Relaxed point defects in ZrSnO4 (Cmmm)

Each is one defect in a periodic cell, named by the atoms that it adds and removes. Nearby atoms may have rearranged, and its site needn't be the most stable one. Unless it was free, the lattice is the bulk crystal's, which may come from another functional.

N in place of one O atom (NO47Sn12Zr12, charge +1, atomic moments summing to 1.4 μB), loosely relaxed in r2SCAN:
72
Lattice="6.7989 -6.8659 0 6.7989 6.8659 0 6.7989 0 9.654" pbc="T T T"
O 6.812 -4.786 0.021
Zr 3.41 -3.443 0
O 3.415 -1.325 0.002
O 3.413 1.319 0.003
O 6.815 4.78 0.022
O 4.745 -3.437 1.611
Sn 6.806 -3.425 1.61
O 8.869 -3.44 1.61
N 1.432 -0.002 1.609
Sn 3.547 -0.002 1.611
O 5.525 -0.003 1.61
O 8.134 -0.003 1.609
Sn 10.173 -0.003 1.61
O 12.244 -0.003 1.611
O 4.745 3.431 1.609
Sn 6.806 3.419 1.611
O 8.869 3.432 1.61
O 10.214 -5.547 3.219
Zr 10.208 -3.429 3.22
O 6.81 -2.118 3.224
O 13.612 -2.086 3.199
O 10.208 -1.319 3.227
Zr 6.812 -0.003 3.229
O 10.206 1.313 3.225
O 6.81 2.111 3.224
O 13.614 2.08 3.198
Zr 10.207 3.422 3.222
O 10.211 5.541 3.217
Zr 13.425 -0.004 3.31
Sn 6.811 -3.441 4.831
O 8.871 -3.442 4.825
O 11.548 -3.42 4.827
O 5.46 -0.003 4.826
O 8.129 -0.004 4.825
Sn 10.162 -0.002 4.841
O 14.897 -0.003 4.793
Sn 16.979 -0.004 4.826
Sn 6.812 3.434 4.829
O 8.871 3.435 4.826
O 11.549 3.413 4.826
O 12.215 0 4.885
O 10.172 -5.547 6.43
Zr 10.209 -3.436 6.438
O 6.81 -2.109 6.437
O 13.607 -2.109 6.437
O 10.172 -1.325 6.445
Zr 6.817 -0.003 6.411
O 10.17 1.319 6.444
O 6.808 2.103 6.437
O 13.609 2.103 6.437
Zr 10.21 3.43 6.437
O 10.17 5.54 6.43
Zr 13.615 -0.003 6.463
O 11.549 -3.452 8.047
Sn 13.612 -3.44 8.044
O 15.671 -3.442 8.05
Sn 10.179 -0.002 8.049
O 12.257 -0.003 8.048
O 14.926 -0.002 8.048
Sn 16.96 -0.005 8.032
O 19.013 -0.007 7.988
O 11.549 3.447 8.048
Sn 13.611 3.435 8.043
O 8.096 -0.003 8.081
O 15.67 3.435 8.05
O 13.609 -2.118 9.649
O 17.005 -1.319 9.649
Zr 13.61 -0.003 9.644
Zr 20.222 -0.003 9.564
O 17.008 1.312 9.647
O 13.609 2.112 9.649
Zr 10.208 3.438 9.653

N in place of one O atom (NO47Sn12Zr12, charge +3), loosely relaxed in r2SCAN:
72
Lattice="6.7989 -6.8659 0 6.7989 6.8659 0 6.7989 0 9.654" pbc="T T T"
Zr 3.409 -3.44 0.004
O 6.792 -2.283 0.001
O 3.299 -1.298 0.049
O 3.418 1.325 0.015
Zr 3.459 3.454 0.005
O 6.847 4.621 0.018
N 7.112 -5.407 0.79
O 7.955 -6.217 1.313
O 4.788 -3.468 1.594
O 8.884 -3.376 1.593
O 5.522 -0.069 1.61
O 8.142 -0.075 1.575
Sn 3.543 0.029 1.599
Sn 10.171 0.037 1.601
O 12.287 0.147 1.571
Sn 6.834 3.333 1.612
O 4.769 3.388 1.608
O 8.891 3.36 1.606
Sn 6.831 -3.38 1.751
O 13.625 -2.056 3.113
O 10.089 5.571 3.139
O 10.168 -5.543 3.174
Zr 10.222 -3.409 3.223
O 10.283 -1.296 3.196
Zr 6.826 0.009 3.218
O 10.219 1.323 3.228
O 6.814 2.098 3.224
Zr 10.224 3.425 3.22
O 6.808 -2.077 3.289
Zr 13.477 0.044 3.339
O 13.579 2.135 3.347
O 8.885 -3.392 4.819
O 11.561 -3.412 4.819
O 5.456 0.002 4.803
O 8.149 -0.005 4.79
Sn 10.181 -0.005 4.841
O 14.888 0.013 4.789
O 8.873 3.443 4.795
Sn 6.821 3.477 4.753
Sn 10.174 6.86 4.797
Sn 6.811 -3.377 4.899
O 12.237 0.003 4.861
O 11.534 3.475 4.853
O 13.612 -2.044 6.323
O 10.102 -5.537 6.388
Zr 10.204 -3.439 6.423
Zr 6.848 0.054 6.365
O 13.616 2.101 6.435
O 6.846 2.16 6.398
Zr 10.19 3.434 6.428
O 10.122 5.538 6.409
O 6.836 -2.084 6.508
O 10.14 -1.319 6.462
Zr 13.599 0.042 6.465
O 10.139 1.314 6.453
O 18.959 0.067 7.835
Sn 13.612 -3.285 7.884
O 12.233 -0.068 8.05
Sn 16.923 0.02 7.989
Sn 13.627 3.345 8.037
O 11.55 3.421 8.029
O 11.598 -3.49 8.057
O 15.628 -3.459 8.102
O 14.906 -0.101 8.065
O 7.995 0.035 8.143
Sn 10.12 -0.001 8.061
O 15.691 3.405 8.052
Zr 13.213 6.521 9.431
O 17.259 -1.278 9.63
Zr 13.581 -0.066 9.644
O 16.999 1.317 9.62
O 13.606 2.019 9.643

N in place of one O atom (NO47Sn12Zr12, charge +2, atomic moments summing to 0.7 μB), loosely relaxed in r2SCAN:
72
Lattice="6.7989 -6.8659 0 6.7989 6.8659 0 6.7989 0 9.654" pbc="T T T"
Zr 3.427 -3.441 0.009
O 3.309 -1.302 0.043
Zr 3.456 3.46 0.008
O 6.855 4.65 0.02
N 7.271 -5.296 0.682
O 7.927 -6.295 1.385
O 4.803 -3.476 1.594
O 8.931 -3.319 1.615
O 8.112 -0.065 1.57
O 5.473 -0.038 1.607
Sn 10.148 0.005 1.612
O 12.208 -0.037 1.633
Sn 3.459 0.062 1.581
Sn 6.841 3.345 1.613
O 4.781 3.405 1.611
O 8.9 3.366 1.6
Sn 6.872 -3.424 1.728
O 13.662 -2.08 3.136
O 10.072 5.578 3.128
O 10.159 -5.532 3.185
Zr 10.235 -3.397 3.23
O 10.197 -1.306 3.231
Zr 6.797 -0.007 3.219
O 10.189 1.33 3.22
O 6.817 2.09 3.221
Zr 10.234 3.429 3.212
O 6.814 -2.095 3.264
Zr 13.507 0.033 3.271
O 13.582 2.12 3.339
O 8.891 -3.413 4.832
O 11.577 -3.413 4.829
O 5.439 -0.01 4.806
O 8.127 0.009 4.803
Sn 10.173 0.007 4.835
O 12.232 0.012 4.821
O 14.89 0.002 4.803
Sn 16.962 -0.005 4.797
O 8.89 3.439 4.803
Sn 6.838 3.463 4.761
O 11.542 3.475 4.841
Sn 6.818 -3.391 4.88
O 13.613 -2.052 6.331
O 10.12 -5.536 6.395
Zr 10.217 -3.438 6.425
Zr 6.834 0.037 6.392
Zr 13.573 0.042 6.434
O 10.151 1.32 6.45
O 13.607 2.108 6.44
O 6.851 2.152 6.409
Zr 10.21 3.44 6.431
O 10.137 5.542 6.412
O 6.833 -2.091 6.484
O 10.153 -1.321 6.451
Sn 13.63 -3.293 7.894
O 18.97 0.075 7.896
O 12.22 -0.071 8.039
Sn 16.916 0.02 7.995
O 11.561 3.444 8.031
Sn 13.635 3.374 8.037
O 11.611 -3.497 8.061
O 15.645 -3.451 8.083
O 14.887 -0.07 8.052
O 8.014 -0.01 8.115
Sn 10.112 -0.005 8.055
O 15.701 3.41 8.053
Zr 13.245 6.593 9.523
O 17.156 -1.29 9.613
Zr 13.551 -0.054 9.638
O 10.225 1.343 9.637
O 17.009 1.313 9.635
O 13.605 2.039 9.638
O 13.599 -2.271 9.653

N in place of one O atom (NO95Sn24Zr24, charge -1), loosely relaxed in r2SCAN:
144
Lattice="-13.5979 0 0 -6.7989 -6.8659 9.654 -6.7989 6.8659 9.654" pbc="T T T"
O -12.252 -0.031 1.636
Sn -10.201 0 1.61
O -8.134 0.002 1.61
O -5.464 0.002 1.61
Sn -3.397 0 1.611
O -1.346 -0.031 1.636
O -13.598 -2.113 3.225
O -6.799 -2.106 3.222
O -10.184 -1.321 3.223
O -3.415 -1.321 3.223
Zr -13.598 0.005 3.212
Zr -6.799 0.002 3.221
O -10.192 1.329 3.217
O -3.405 1.329 3.217
O -13.599 2.106 3.241
O -6.8 2.109 3.221
O -8.865 -3.426 4.831
Sn -6.799 -3.43 4.837
O -4.733 -3.426 4.831
O -14.938 -0.001 4.835
O -12.258 -0.001 4.835
Sn -10.199 0.008 4.827
O -8.135 0.002 4.829
O -5.464 0.002 4.829
Sn -3.399 0.008 4.827
O -8.858 3.436 4.836
Sn -6.799 3.429 4.834
O -4.74 3.436 4.835
Zr -16.985 -3.423 6.439
Zr -10.21 -3.423 6.439
O -13.598 -2.11 6.433
O -16.989 -1.313 6.433
O -10.207 -1.313 6.433
Zr -13.598 0.001 6.432
Zr -6.799 -0.007 6.443
O -16.992 1.331 6.435
O -10.203 1.331 6.435
O -13.598 2.112 6.436
O -6.799 2.109 6.444
Zr -16.993 3.438 6.433
Zr -10.203 3.438 6.433
O -6.799 -2.115 6.455
O -18.302 -3.383 8.023
Sn -13.598 -3.431 8.045
O -8.895 -3.383 8.024
O -19.056 0.018 8.039
Sn -16.996 0.007 8.045
O -14.933 0.005 8.046
O -12.263 0.005 8.046
Sn -10.2 0.007 8.045
O -8.141 0.018 8.039
O -18.325 3.435 8.041
O -15.659 3.436 8.046
Sn -13.598 3.434 8.043
O -11.537 3.436 8.046
O -8.871 3.435 8.041
Sn -6.8 -3.459 8.075
O -15.652 -3.431 8.051
O -11.545 -3.431 8.05
Sn -6.799 3.448 8.053
Zr -13.598 -6.862 9.654
Zr -6.799 -6.782 9.654
O -16.996 -5.541 9.654
O -10.2 -5.541 9.654
O -13.598 -4.757 9.654
N -6.799 -4.758 9.654
Zr -17.02 -3.429 9.654
Zr -10.178 -3.429 9.654
O -13.597 -2.104 9.654
O -6.799 -2.046 9.654
O -16.991 -1.313 9.654
O -10.206 -1.313 9.654
Zr -13.598 0 9.654
Zr -6.799 0.004 9.654
O -16.991 1.33 9.654
O -10.205 1.33 9.654
O -13.598 2.111 9.654
O -6.799 2.115 9.654
Zr -17.003 3.438 9.654
Zr -10.194 3.438 9.654
O -6.799 4.745 9.654
O -13.598 4.76 9.654
O -16.983 5.544 9.654
O -10.214 5.544 9.654
Sn -20.398 -3.46 11.233
O -18.302 -3.383 11.285
O -15.652 -3.431 11.257
Sn -13.598 -3.431 11.263
O -11.545 -3.431 11.258
O -8.895 -3.383 11.284
O -19.056 0.018 11.269
Sn -16.996 0.007 11.264
O -14.933 0.005 11.262
O -12.263 0.005 11.263
Sn -10.2 0.007 11.264
O -8.141 0.018 11.269
Sn -20.397 3.448 11.255
O -18.326 3.435 11.267
O -15.659 3.436 11.262
Sn -13.598 3.434 11.265
O -11.537 3.436 11.262
O -8.871 3.435 11.268
Zr -16.985 -3.423 12.869
Zr -10.21 -3.423 12.87
O -20.397 -2.115 12.854
O -13.598 -2.11 12.876
O -16.99 -1.313 12.875
O -10.207 -1.313 12.875
Zr -20.397 -0.007 12.866
Zr -13.598 0.001 12.877
O -16.992 1.331 12.873
O -10.203 1.331 12.873
O -20.397 2.108 12.864
O -13.598 2.112 12.872
Zr -16.993 3.438 12.875
Zr -10.203 3.438 12.875
O -22.463 -3.426 14.478
Sn -20.397 -3.43 14.472
O -18.331 -3.426 14.477
O -21.733 0.002 14.479
O -19.061 0.002 14.479
Sn -16.997 0.008 14.481
O -14.938 -0.001 14.473
O -12.258 -0.001 14.473
Sn -10.199 0.008 14.481
O -22.456 3.436 14.472
Sn -20.397 3.429 14.474
O -18.338 3.436 14.473
O -20.397 -2.106 16.087
O -13.598 -2.113 16.083
O -23.782 -1.321 16.085
O -17.013 -1.321 16.085
Zr -20.397 0.002 16.087
Zr -13.598 0.005 16.096
O -23.79 1.329 16.091
O -17.003 1.329 16.091
O -20.397 2.109 16.087
O -13.599 2.106 16.067
O -25.85 -0.031 17.673
Sn -23.799 0 17.698
O -21.732 0.002 17.698
O -19.062 0.002 17.698
Sn -16.995 0 17.698
O -14.944 -0.031 17.673

N in place of one O atom (NO95Sn24Zr24, atomic moments summing to 0.6 μB), relaxed in r2SCAN:
144
Lattice="-13.5979 0 0 -6.7989 -6.8659 9.654 -6.7989 6.8659 9.654" pbc="T T T"
O -12.261 -0.014 1.603
Sn -10.198 0.002 1.608
O -8.136 0.004 1.608
O -5.463 0.004 1.608
Sn -3.4 0.002 1.608
O -1.337 -0.014 1.603
O -13.598 -2.111 3.21
O -6.799 -2.107 3.215
O -10.199 -1.322 3.215
O -3.4 -1.322 3.216
Zr -13.598 0.011 3.216
Zr -6.799 0.005 3.218
O -10.203 1.325 3.216
O -3.394 1.325 3.216
O -13.599 2.112 3.239
O -6.799 2.113 3.22
O -15.661 -3.43 4.827
Sn -13.598 -3.422 4.829
O -11.535 -3.43 4.827
O -8.863 -3.429 4.825
O -4.735 -3.429 4.825
O -14.933 -0.003 4.825
O -12.263 -0.003 4.826
Sn -10.2 0 4.825
O -8.137 -0.001 4.824
O -5.462 -0.001 4.824
Sn -3.399 0 4.825
Sn -13.598 3.431 4.836
Zr -16.999 -3.431 6.435
Zr -10.197 -3.431 6.435
O -13.598 -2.106 6.439
O -6.799 -2.108 6.429
O -16.998 -1.322 6.435
O -10.199 -1.322 6.435
Zr -13.598 0.001 6.437
Zr -6.799 -0.001 6.432
O -16.994 1.326 6.432
O -10.201 1.326 6.432
O -13.598 2.11 6.444
O -6.799 2.104 6.421
Zr -16.998 3.435 6.436
Zr -10.198 3.435 6.436
O -18.323 -3.422 8.049
O -15.656 -3.431 8.041
Sn -13.598 -3.432 8.045
O -11.54 -3.431 8.04
O -8.874 -3.421 8.049
Sn -6.799 -3.414 8.034
O -19.06 0.008 8.037
Sn -16.998 0.005 8.043
O -14.934 0.002 8.045
O -12.262 0.002 8.045
Sn -10.199 0.004 8.043
O -8.136 0.007 8.037
O -18.335 3.425 8.044
O -15.662 3.435 8.046
Sn -13.598 3.436 8.048
O -11.534 3.435 8.046
O -8.861 3.425 8.044
Sn -6.799 3.401 8.034
Zr -13.598 -6.863 9.654
O -17.003 -5.538 9.654
O -10.193 -5.538 9.654
O -13.598 -4.755 9.654
N -6.801 -4.77 9.654
Zr -16.985 -3.423 9.654
Zr -10.212 -3.423 9.654
O -13.598 -2.108 9.654
O -6.798 -2.071 9.654
O -16.994 -1.317 9.654
O -10.203 -1.317 9.654
Zr -13.598 0.001 9.654
Zr -6.799 -0.004 9.654
O -16.997 1.325 9.654
O -10.199 1.325 9.654
O -13.598 2.111 9.654
O -6.799 2.095 9.654
Zr -16.999 3.432 9.654
Zr -10.198 3.432 9.654
O -6.799 4.696 9.654
O -13.598 4.76 9.654
O -17.001 5.543 9.654
O -10.196 5.543 9.654
Zr -6.799 6.755 9.654
Sn -20.397 -3.414 11.274
O -18.323 -3.422 11.259
O -15.656 -3.431 11.268
Sn -13.598 -3.432 11.264
O -11.54 -3.431 11.268
O -8.874 -3.421 11.259
O -19.06 0.008 11.271
Sn -16.997 0.005 11.265
O -14.934 0.002 11.263
O -12.262 0.002 11.263
Sn -10.198 0.004 11.265
O -8.136 0.007 11.271
Sn -20.397 3.401 11.275
O -18.335 3.425 11.264
O -15.662 3.435 11.262
Sn -13.598 3.436 11.261
O -11.534 3.435 11.262
O -8.861 3.425 11.264
Zr -16.999 -3.431 12.873
Zr -10.197 -3.431 12.873
O -20.397 -2.108 12.88
O -13.598 -2.106 12.869
O -16.998 -1.321 12.873
O -10.199 -1.322 12.873
Zr -20.397 -0.001 12.876
Zr -13.598 0.001 12.872
O -16.994 1.326 12.876
O -10.201 1.326 12.876
O -20.397 2.104 12.887
O -13.598 2.11 12.864
Zr -16.998 3.435 12.872
Zr -10.198 3.435 12.872
O -22.461 -3.428 14.483
O -18.333 -3.429 14.483
O -15.661 -3.43 14.481
Sn -13.598 -3.422 14.479
O -11.535 -3.43 14.481
O -21.734 -0.001 14.484
O -19.059 -0.001 14.485
Sn -16.997 0 14.483
O -14.933 -0.003 14.483
O -12.263 -0.003 14.483
Sn -10.2 0 14.483
Sn -13.598 3.431 14.472
O -20.397 -2.107 16.093
O -13.598 -2.112 16.098
O -23.797 -1.322 16.093
O -16.998 -1.322 16.093
Zr -20.397 0.004 16.09
Zr -13.598 0.011 16.092
O -23.801 1.325 16.092
O -16.992 1.325 16.092
O -20.397 2.113 16.088
O -13.599 2.112 16.069
O -25.859 -0.014 17.706
Sn -23.796 0.002 17.701
O -21.733 0.004 17.7
O -19.06 0.004 17.7
Sn -16.998 0.002 17.701
O -14.935 -0.014 17.705

One interstitial F atom (FO48Sn12Zr12, charge -1), loosely relaxed in r2SCAN:
73
Lattice="6.7989 -6.8659 0 6.7989 6.8659 0 6.7989 0 9.654" pbc="T T T"
O 6.821 -4.757 0.041
O 3.409 1.319 0.012
O 10.191 1.347 0.038
O 6.728 2.12 0.028
Zr 10.14 3.449 0.002
O 4.704 -3.398 1.604
Sn 6.766 -3.402 1.602
O 8.83 -3.397 1.587
Sn 3.419 -0.017 1.618
O 5.474 -0.023 1.641
O 8.156 -0.022 1.557
Sn 10.217 -0.015 1.591
O 12.271 -0.028 1.581
O 4.703 3.468 1.617
Sn 6.765 3.464 1.611
O 8.831 3.47 1.625
O 1.356 -0.022 1.653
O 10.181 -5.517 3.174
Zr 10.133 -3.413 3.214
O 6.8 -2.119 3.243
O 13.552 -2.115 3.25
O 10.181 -1.297 3.24
Zr 6.913 -0.004 3.218
Zr 13.541 0.002 3.226
O 10.199 1.321 3.202
O 6.833 2.11 3.175
O 13.541 2.116 3.191
Zr 10.184 3.426 3.226
O 10.209 5.544 3.25
O 14.955 0.101 4.739
O 5.497 0.17 4.686
Sn 10.239 -6.805 4.802
O 11.478 -3.52 4.777
O 8.839 -3.437 4.842
Sn 6.743 3.364 4.823
O 8.824 3.392 4.802
O 11.495 3.431 4.84
Sn 13.57 3.37 4.841
O 8.115 -0.012 4.889
O 12.284 0.006 4.866
Sn 10.196 0.063 4.863
O 10.151 -5.522 6.431
Zr 10.215 -3.384 6.436
O 6.806 -2.158 6.435
O 13.211 -2.203 6.429
O 10.202 -1.299 6.434
Zr 13.746 -0.15 6.443
Zr 6.576 -0.094 6.435
O 10.191 1.416 6.433
O 13.603 2.043 6.433
O 6.749 2.054 6.433
Zr 10.124 3.644 6.439
O 10.939 5.705 6.423
F 15.487 -1.548 6.502
Sn 13.547 -3.504 8.043
O 8.112 -0.011 7.983
O 12.279 0.001 8.003
Sn 10.191 0.062 8.006
O 11.498 3.436 8.028
Sn 13.572 3.368 8.028
O 15.639 3.428 8.03
O 11.482 -3.516 8.089
O 15.626 -3.517 8.078
Sn 17.026 0.056 8.055
O 14.946 0.157 8.146
O 19.087 0.163 8.178
O 13.559 -2.114 9.614
O 10.185 -1.3 9.627
O 16.999 -1.324 9.609
Zr 13.533 0.007 9.646
Zr 10.189 3.421 9.645
O 13.596 4.747 9.625
Zr 6.903 -0.005 9.651

One interstitial F atom (FO96Sn24Zr24, charge +1), loosely relaxed in r2SCAN:
145
Lattice="-13.5979 0 0 -6.7989 -6.8659 9.654 -6.7989 6.8659 9.654" pbc="T T T"
Sn -10.072 -0.016 1.61
O -8.071 0.006 1.602
O -5.438 0.016 1.607
Sn -3.391 0.002 1.603
O -1.317 0.001 1.602
F -12.234 -0.21 1.659
O -13.627 -2.083 3.21
O -6.794 -2.096 3.193
O -10.194 -1.312 3.2
O -3.386 -1.315 3.222
Zr -6.765 0.014 3.221
O -10.243 1.317 3.174
O -3.365 1.32 3.219
O -6.782 2.121 3.213
Zr -13.719 0.025 3.299
O -13.579 2.122 3.271
O -15.673 -3.427 4.835
Sn -13.616 -3.41 4.827
O -8.884 -3.42 4.813
O -12.287 0.005 4.803
Sn -10.215 0.015 4.813
O -8.143 0.034 4.801
O -5.465 0.025 4.832
Sn -3.423 0.003 4.836
O -15.649 3.433 4.836
O -11.515 3.426 4.826
O -8.838 3.432 4.849
O -14.951 0 4.87
Sn -13.58 3.438 4.877
O -6.793 -2.055 6.337
Zr -17.011 -3.436 6.438
Zr -10.251 -3.421 6.417
O -13.597 -2.101 6.443
O -17.01 -1.326 6.437
O -10.241 -1.307 6.41
Zr -6.821 0.047 6.426
O -17.003 1.327 6.439
O -10.201 1.322 6.436
O -6.792 2.124 6.429
Zr -16.99 3.44 6.431
Zr -10.198 3.434 6.443
Zr -13.559 0.001 6.479
O -13.585 2.106 6.463
Sn -6.824 -3.31 7.92
O -18.376 -3.45 8.045
O -8.892 -3.29 7.961
O -19.072 -0.016 8.037
Sn -17 0 8.042
O -14.934 0 8.039
Sn -10.193 -0.012 8.043
O -8.133 -0.025 8.044
O -18.335 3.435 8.043
O -15.664 3.441 8.049
O -11.53 3.437 8.05
O -8.851 3.436 8.046
Sn -6.795 3.435 8.032
O -15.689 -3.438 8.064
Sn -13.61 -3.43 8.051
O -11.538 -3.438 8.061
O -12.253 -0.002 8.065
Sn -13.597 3.44 8.058
O -7.36 -4.864 9.196
Zr -13.555 -6.855 9.639
O -10.175 -5.554 9.628
Zr -10.144 -3.44 9.631
O -17.004 -1.324 9.648
O -10.187 1.318 9.649
O -6.799 2.097 9.648
Zr -17.005 3.421 9.649
Zr -6.906 6.795 9.572
O -17.027 -5.556 9.697
O -13.588 -4.756 9.651
Zr -17.041 -3.428 9.673
O -20.388 -2.17 9.655
O -13.601 -2.105 9.653
O -10.189 -1.329 9.658
Zr -20.392 -0.007 9.655
Zr -13.608 0 9.66
O -17.007 1.32 9.655
O -13.603 2.111 9.652
Zr -10.196 3.422 9.654
O -20.391 4.743 9.658
O -13.587 4.768 9.652
O -10.195 5.539 9.657
O -17.02 5.551 9.671
O -19.857 -4.953 10.165
O -15.653 -3.446 11.246
O -11.499 -3.437 11.242
O -15.666 3.449 11.25
Sn -13.598 3.44 11.247
Sn -13.577 -3.432 11.252
O -8.812 -3.443 11.27
O -18.301 -3.292 11.335
O -19.066 -0.018 11.268
Sn -17.002 -0.007 11.264
O -14.942 -0.002 11.257
O -12.265 0 11.259
Sn -10.199 -0.002 11.261
O -8.128 -0.017 11.262
Sn -20.4 3.427 11.266
O -18.345 3.431 11.255
O -11.532 3.434 11.259
O -8.859 3.433 11.262
Sn -20.363 -3.325 11.378
O -13.611 2.109 12.84
Zr -16.947 -3.414 12.886
Zr -10.182 -3.43 12.868
O -13.594 -2.105 12.857
O -16.971 -1.311 12.887
O -10.19 -1.325 12.871
Zr -20.399 0.043 12.885
Zr -13.606 0 12.86
O -17.006 1.33 12.863
O -10.194 1.324 12.868
O -20.41 2.128 12.875
Zr -16.998 3.431 12.857
Zr -10.207 3.432 12.872
O -20.399 -2.064 12.961
Sn -13.614 3.433 14.427
O -18.358 3.451 14.445
Sn -13.577 -3.413 14.473
O -11.517 -3.436 14.469
O -21.742 0.021 14.484
O -19.067 0.035 14.49
Sn -17 0.016 14.482
O -14.932 0.006 14.478
O -12.259 0.001 14.46
Sn -10.2 0.002 14.48
O -11.542 3.433 14.472
O -13.621 2.136 16.035
O -20.396 -2.097 16.113
O -13.555 -2.099 16.078
O -23.805 -1.316 16.097
O -17.032 -1.328 16.068
Zr -20.418 0.016 16.087
Zr -13.579 0.021 16.055
O -23.814 1.323 16.098
O -16.983 1.331 16.096
O -20.408 2.125 16.089
O -14.958 -0.174 17.627
O -25.881 0.016 17.721
Sn -23.807 0.005 17.708
O -21.739 0.016 17.718
O -19.061 0.006 17.679
Sn -17.012 -0.023 17.682

One interstitial F atom (FO96Sn24Zr24, atomic moments summing to 0.9 μB), loosely relaxed in r2SCAN:
145
Lattice="-13.5979 0 0 -6.7989 -6.8659 9.654 -6.7989 6.8659 9.654" pbc="T T T"
O -12.248 -0.009 1.618
Sn -10.187 -0.007 1.604
O -8.127 -0.006 1.614
O -5.456 -0.009 1.61
Sn -3.393 -0.01 1.61
O -1.327 -0.021 1.6
O -13.602 -2.122 3.226
O -6.803 -2.105 3.223
O -10.193 -1.312 3.227
O -3.393 -1.327 3.222
Zr -13.604 -0.024 3.215
Zr -6.792 0.003 3.219
O -10.175 1.325 3.198
O -3.409 1.315 3.214
O -13.636 2.083 3.183
O -6.818 2.115 3.224
O -8.863 -3.43 4.834
Sn -6.799 -3.431 4.83
O -4.735 -3.432 4.829
Sn -16.995 -0.001 4.829
O -14.931 -0.001 4.833
O -12.261 -0.001 4.822
Sn -10.196 0.034 4.826
O -8.133 0.01 4.828
O -5.461 0 4.829
O -11.577 3.318 4.759
O -15.698 3.363 4.814
Sn -13.645 3.366 4.796
O -4.763 3.434 4.83
O -8.907 3.433 4.861
Zr -16.994 -3.434 6.437
Zr -10.207 -3.397 6.437
O -13.596 -2.139 6.437
O -6.801 -2.105 6.437
O -16.994 -1.327 6.436
O -10.198 -1.294 6.436
Zr -13.587 -0.036 6.436
Zr -6.8 0.002 6.437
O -17.011 1.315 6.437
O -10.22 1.361 6.436
O -13.584 2.09 6.437
O -6.807 2.114 6.437
Zr -17.027 3.423 6.437
Zr -10.328 3.476 6.436
Sn -13.598 -3.466 8.047
O -18.333 -3.432 8.044
O -15.661 -3.443 8.045
O -8.863 -3.431 8.04
Sn -6.799 -3.432 8.043
O -19.059 -0.001 8.045
Sn -16.995 -0.001 8.043
O -14.931 0 8.039
Sn -10.196 0.035 8.046
O -8.133 0.01 8.045
O -18.361 3.434 8.043
O -8.907 3.433 8.012
Sn -6.837 3.44 8.04
O -11.533 -3.432 8.051
O -12.261 0 8.051
O -11.576 3.315 8.115
O -15.698 3.363 8.059
Sn -13.645 3.367 8.076
O -16.977 -5.548 9.65
O -13.602 -2.121 9.646
O -10.193 -1.311 9.646
O -6.818 2.114 9.649
O -13.604 4.746 9.631
O -6.819 4.761 9.647
O -16.977 5.537 9.646
O -10.191 5.553 9.632
Zr -20.367 -6.858 9.657
Zr -13.603 -6.862 9.655
O -10.158 -5.518 9.687
O -13.619 -4.758 9.675
O -20.386 -4.748 9.658
Zr -17.003 -3.436 9.653
Zr -10.189 -3.41 9.657
O -6.803 -2.106 9.65
O -16.991 -1.327 9.65
Zr -20.39 0.003 9.654
Zr -13.604 -0.023 9.657
O -17.007 1.315 9.659
O -10.175 1.325 9.674
O -13.637 2.085 9.689
Zr -17.028 3.425 9.657
Zr -10.189 3.431 9.656
Sn -20.401 -3.423 11.261
O -18.338 -3.424 11.263
O -15.667 -3.427 11.258
Sn -13.608 -3.425 11.269
O -11.548 -3.425 11.254
O -8.87 -3.412 11.274
O -19.054 -0.009 11.263
Sn -16.991 -0.01 11.262
O -14.925 -0.02 11.273
O -12.248 -0.009 11.254
Sn -10.186 -0.007 11.268
O -8.128 -0.006 11.258
Sn -20.407 3.439 11.258
O -18.346 3.441 11.273
Sn -13.603 3.444 11.266
O -11.54 3.443 11.264
O -8.868 3.438 11.27
O -15.668 3.454 11.254
O -16.957 1.347 12.84
Zr -16.988 -3.435 12.873
Zr -10.229 -3.441 12.87
O -20.404 -2.121 12.896
O -13.617 -2.104 12.88
O -16.989 -1.313 12.894
O -10.178 -1.329 12.881
Zr -20.403 0.003 12.871
Zr -13.567 0.008 12.87
O -10.179 1.319 12.878
O -20.418 2.108 12.852
O -13.587 2.118 12.869
Zr -10.205 3.43 12.873
Zr -16.989 3.455 12.87
O -19.019 0.116 14.415
Sn -13.637 -3.427 14.487
Sn -23.757 -0.006 14.487
O -21.687 0.001 14.514
O -12.233 -0.001 14.484
Sn -16.949 0.061 14.454
O -14.895 0.067 14.467
O -22.46 3.423 14.482
Sn -20.397 3.399 14.48
O -18.332 3.434 14.476
O -20.763 -2.176 16.09
O -13.603 -2.096 16.091
F -18.72 -1.723 16.094
O -23.788 -1.338 16.091
O -16.653 -1.259 16.09
Zr -20.27 -0.036 16.091
Zr -13.568 0.009 16.09
O -23.787 1.319 16.091
O -17.005 1.346 16.09
O -20.374 2.074 16.09
O -13.583 2.118 16.09
O -25.831 -0.001 17.698
Sn -23.757 -0.006 17.694
O -21.687 0.001 17.667
Sn -16.949 0.062 17.726
O -14.896 0.067 17.713
O -19.018 0.12 17.766
